Relaxed structures: Pnma YF3(101) on R-3m RbErO2(10-14)

1 cell of YF3(101) on 2 of RbErO2(10-14), with [010] along [1-210]; the film is strained by +0.2% and −1.7% in the plane and +0.8% along its normal. The learned potential PET-MAD placed the film on the substrate, for up to three pairs of terminations. DFT then relaxed up to 6 Å on each side of the interface, with the rest of the substrate held and the rest of the film rigid, and the same atoms of each slab alone.

The interface (16 Er, 72 F, 32 O, 16 Rb and 24 Y atoms), relaxed in r2SCAN+rVV10:
160
Lattice="6.8495 0 0 0 7.5799 0 0 0 56" pbc="T T F"
Rb 1.72 4.24 6.896
Rb 5.145 4.24 6.896
O 3.421 6.588 7.2
O 6.846 6.588 7.2
Er 1.711 0.403 7.47
Er 5.135 0.403 7.47
O 3.422 1.973 7.578
O 6.847 1.973 7.578
O 1.711 0.576 9.653
O 5.136 0.576 9.653
Er 3.424 2.123 9.861
Er 6.849 2.123 9.861
Rb 0.003 5.798 9.86
Rb 3.427 5.798 9.86
O 1.711 3.577 10.147
O 5.136 3.577 10.147
O 0 2.153 12.208
O 3.425 2.153 12.208
Er 1.712 3.633 12.462
Er 5.137 3.633 12.462
Rb 1.712 7.423 12.462
Rb 5.137 7.423 12.462
O 0 5.113 12.716
O 3.425 5.113 12.716
O 1.712 3.7 14.738
O 5.137 3.7 14.738
Rb 0 1.39 14.992
Rb 3.425 1.39 14.992
Er 0 5.18 14.992
Er 3.425 5.18 14.992
O 1.712 6.66 15.246
O 5.137 6.66 15.246
O 0 5.248 17.268
O 3.425 5.248 17.268
Rb 1.712 2.938 17.522
Rb 5.137 2.938 17.522
Er 1.712 6.728 17.522
Er 5.137 6.728 17.522
O 0 0.628 17.776
O 3.425 0.628 17.776
O 1.712 6.795 19.799
O 5.137 6.795 19.799
Er 0 0.695 20.053
Er 3.425 0.695 20.053
Rb 0 4.485 20.053
Rb 3.425 4.485 20.053
O 1.712 2.175 20.306
O 5.137 2.175 20.306
O 3.433 0.762 22.32
O 6.84 0.766 22.323
Er 1.723 2.219 22.594
Er 5.119 2.218 22.562
Rb 5.104 6.04 22.615
Rb 1.744 6.11 22.705
O 0.014 3.733 22.871
O 3.41 3.73 22.882
O 1.709 2.286 24.794
O 5.134 2.288 24.815
Er 6.802 3.692 25.047
Rb 6.689 0.039 25.082
Er 3.467 3.739 25.108
O 5.148 5.138 25.264
Rb 3.481 0.197 25.794
O 1.658 5.079 25.872
F 1.201 7.453 27.216
F 3.5 2.967 27.285
F 0.494 3.166 27.425
Y 1.231 5.296 27.918
F 5.64 1.23 28.208
F 5.821 5.125 28.424
F 3.337 5.418 28.601
F 3.096 0.501 28.747
Y 1.07 1.448 28.738
Y 4.633 3.219 29.095
F 0.212 7.091 29.392
Y 4.774 6.888 29.597
F 2.457 3.027 29.696
F 6.749 3.047 29.892
F 4.717 1.457 30.52
F 1.306 5.219 30.518
F 4.655 4.743 30.81
F 1.224 1.197 31.068
F 3.324 7.103 31.347
F 5.87 7.037 31.546
Y 1.224 3.362 31.776
Y 1.22 6.813 32.207
F 3.347 2.755 32.277
F 5.949 2.749 32.354
F 2.525 5.045 32.706
F 6.799 5.02 32.687
Y 4.635 0.915 32.758
Y 4.648 4.407 33.175
F 2.503 0.65 33.508
F 6.793 0.648 33.508
F 4.65 6.558 33.901
F 1.222 2.975 34.058
F 4.651 2.356 34.51
F 1.221 6.353 34.67
F 3.369 4.682 35.061
F 5.927 4.679 35.062
Y 1.224 0.924 35.391
Y 1.223 4.43 35.841
F 3.368 0.321 35.91
F 5.928 0.321 35.908
F 2.504 2.607 36.274
F 6.793 2.608 36.275
Y 4.649 6.078 36.341
Y 4.648 2.004 36.79
F 2.503 5.827 37.123
F 6.793 5.825 37.123
F 4.65 4.155 37.516
F 1.222 0.572 37.673
F 4.651 7.533 38.125
F 1.221 3.95 38.285
F 3.369 2.279 38.676
F 5.927 2.276 38.677
Y 1.224 6.101 39.006
Y 1.223 2.027 39.456
F 3.368 5.498 39.525
F 5.928 5.498 39.523
F 2.504 0.204 39.888
F 6.793 0.205 39.889
Y 4.649 3.675 39.956
Y 4.648 7.181 40.405
F 2.503 3.424 40.738
F 6.793 3.422 40.738
F 4.65 1.752 41.131
F 1.222 5.749 41.288
F 4.651 5.13 41.74
F 1.221 1.547 41.9
F 3.369 7.456 42.291
F 5.927 7.453 42.292
Y 1.224 3.698 42.621
F 3.368 3.095 43.14
F 5.928 3.095 43.138
Y 1.223 7.204 43.071
Y 4.648 1.266 43.546
F 2.494 5.379 43.522
F 6.805 5.378 43.525
Y 4.648 4.808 44.074
F 2.491 1.044 44.332
F 6.806 1.042 44.332
F 4.65 6.942 44.67
F 1.224 3.344 45.005
F 4.652 2.67 45.36
F 1.225 6.741 45.559
F 3.383 5.038 45.963
F 5.915 5.036 45.963
Y 1.223 1.345 46.168
F 3.276 0.593 46.778
F 6.02 0.593 46.774
Y 1.224 4.879 46.812
F 2.463 2.907 47.357
F 6.837 2.904 47.361
Y 4.649 6.33 47.49
Y 4.648 2.293 47.556
F 2.565 5.959 48.16
F 6.734 5.96 48.16
F 4.652 4.26 48.416
F 4.648 0.594 48.913

The strained slab of Pnma YF3(101) alone (72 F and 24 Y atoms), relaxed in r2SCAN+rVV10:
96
Lattice="6.8495 0 0 0 7.5799 0 0 0 35.84" pbc="T T F"
F 1.221 7.576 6.942
F 1.221 3.886 7.443
F 3.299 2.188 7.679
F 5.993 2.188 7.68
Y 1.221 5.863 8.266
Y 1.221 1.821 8.352
F 3.406 5.236 8.477
F 5.886 5.236 8.477
Y 4.646 3.269 9.014
F 2.599 7.552 9.056
F 6.693 7.553 9.057
Y 4.646 6.8 9.667
F 2.49 3.115 9.871
F 6.803 3.115 9.871
F 4.646 1.408 10.263
F 1.221 5.493 10.456
F 4.646 4.8 10.821
F 1.221 1.202 11.152
F 3.38 7.107 11.497
F 5.912 7.106 11.497
Y 1.221 3.336 11.752
F 3.376 2.762 12.304
F 5.915 2.762 12.302
Y 1.221 6.878 12.28
F 2.505 5.037 12.66
F 6.786 5.037 12.659
Y 4.646 0.951 12.757
Y 4.646 4.445 13.2
F 2.5 0.687 13.533
F 6.791 0.686 13.533
F 4.647 6.596 13.926
F 1.219 3.013 14.083
F 4.648 2.393 14.535
F 1.219 6.391 14.694
F 3.366 4.72 15.086
F 5.924 4.716 15.087
Y 1.221 0.962 15.416
F 3.365 0.359 15.935
F 5.926 0.359 15.933
Y 1.221 4.468 15.866
F 2.501 2.645 16.298
F 6.79 2.645 16.299
Y 4.646 6.115 16.366
Y 4.646 2.042 16.815
F 2.5 5.864 17.148
F 6.791 5.863 17.148
F 4.647 4.193 17.541
F 1.219 0.61 17.698
F 4.648 7.57 18.15
F 1.219 3.988 18.309
F 3.366 2.317 18.701
F 5.924 2.314 18.702
Y 1.221 6.139 19.031
Y 1.221 2.065 19.481
F 3.365 5.536 19.55
F 5.926 5.536 19.548
F 2.501 0.242 19.913
F 6.79 0.242 19.914
Y 4.646 3.712 19.981
Y 4.646 7.219 20.43
F 2.5 3.462 20.763
F 6.791 3.46 20.762
F 4.647 1.79 21.156
F 1.219 5.787 21.312
F 4.648 5.167 21.765
F 1.219 1.585 21.924
F 3.366 7.494 22.315
F 5.924 7.491 22.317
Y 1.221 3.736 22.646
Y 1.221 7.242 23.096
F 3.365 3.133 23.165
F 5.926 3.133 23.163
F 2.492 5.416 23.547
F 6.802 5.416 23.55
Y 4.646 1.303 23.57
Y 4.646 4.845 24.099
F 2.488 1.081 24.357
F 6.803 1.08 24.357
F 4.647 6.979 24.695
F 1.221 3.381 25.03
F 4.649 2.707 25.384
F 1.222 6.779 25.584
F 3.381 5.075 25.988
F 5.913 5.074 25.988
Y 1.221 1.383 26.192
F 3.273 0.63 26.802
F 6.017 0.631 26.799
Y 1.221 4.917 26.836
F 2.46 2.944 27.381
F 6.834 2.942 27.385
Y 4.646 6.368 27.515
Y 4.646 2.331 27.581
F 2.562 5.997 28.185
F 6.732 5.997 28.185
F 4.649 4.298 28.44
F 4.645 0.632 28.938
